RbKBrI (P4/mmm)

The formula and the starting structure were drawn at random, so another structure may well be more stable.

We optimised the atoms and lattice with plane-wave PBE in VASP, keeping the symmetry. We then ran G0W0@PBE (ABINIT) and r2SCAN (Quantum ESPRESSO) on the result. For comparison we relaxed it with the machine-learned potential PET-OMAD-S.

Computing times, on virtual CPUs of a shared server
Method | k-points | One run
PBE (VASP) | 6×6×4 | not given
r2SCAN (Quantum ESPRESSO) | 6×6×4 | 4.4 min on 2 CPUs
PBE0 (PySCF) | 3×3×2 | not given
G0W0@PBE (ABINIT) | 3×3×2 | not given
PET-OMAD-S | n/a | under 1 s on 1 CPU
One run is the wall time to compute the 4-atom cell from scratch, at fixed geometry with those k-points, plus any analysis of its bands, orbitals and charges, which differs between methods.

The G0W0@PBE gap is rough, as its k-mesh is coarse. Spin-orbit coupling is left out of the properties listed below, though the crystal holds I. The formation energy's elemental references include the Br2 molecule and the I2 molecule.

data_RbKBrI
_symmetry_space_group_name_H-M 'P4/mmm'
_symmetry_Int_Tables_number 123
_cell_length_a 5.011
_cell_length_b 5.011
_cell_length_c 7.21
_cell_angle_alpha 90
_cell_angle_beta 90
_cell_angle_gamma 90
loop_
_atom_site_label
_atom_site_fract_x
_atom_site_fract_y
_atom_site_fract_z
K1 0 0 0
Br1 0 0 0.5
Rb1 0.5 0.5 0.5
I1 0.5 0.5 0

K has 2 Br at 3.61 and 4 I at 3.54 Å; Rb has 4 Br at 3.54 and 2 I at 3.61 Å.

Property | Method and value
Band gap (eV) | PBE gives 3.98, G0W0@PBE gives 6.23, r2SCAN gives 4.52
Formation energy (eV/atom) | PBE gives −1.703, PET-OMAD-S gives −1.703
Volume per atom (Å³) | PBE gives 45.27, PET-OMAD-S gives 41.94
Bulk modulus (GPa) | PBE gives 11, PET-OMAD-S gives 12
Harmonic-mean electron mass (m_e) | PBE gives 0.368, r2SCAN gives 0.373
Harmonic-mean hole mass (m_e) | PBE gives 1.30, r2SCAN gives 1.38

In PBE the gap is direct; the valence edge is mainly I p and Br p.

At 0 K, PBE finds no imaginary vibration at the zone centre.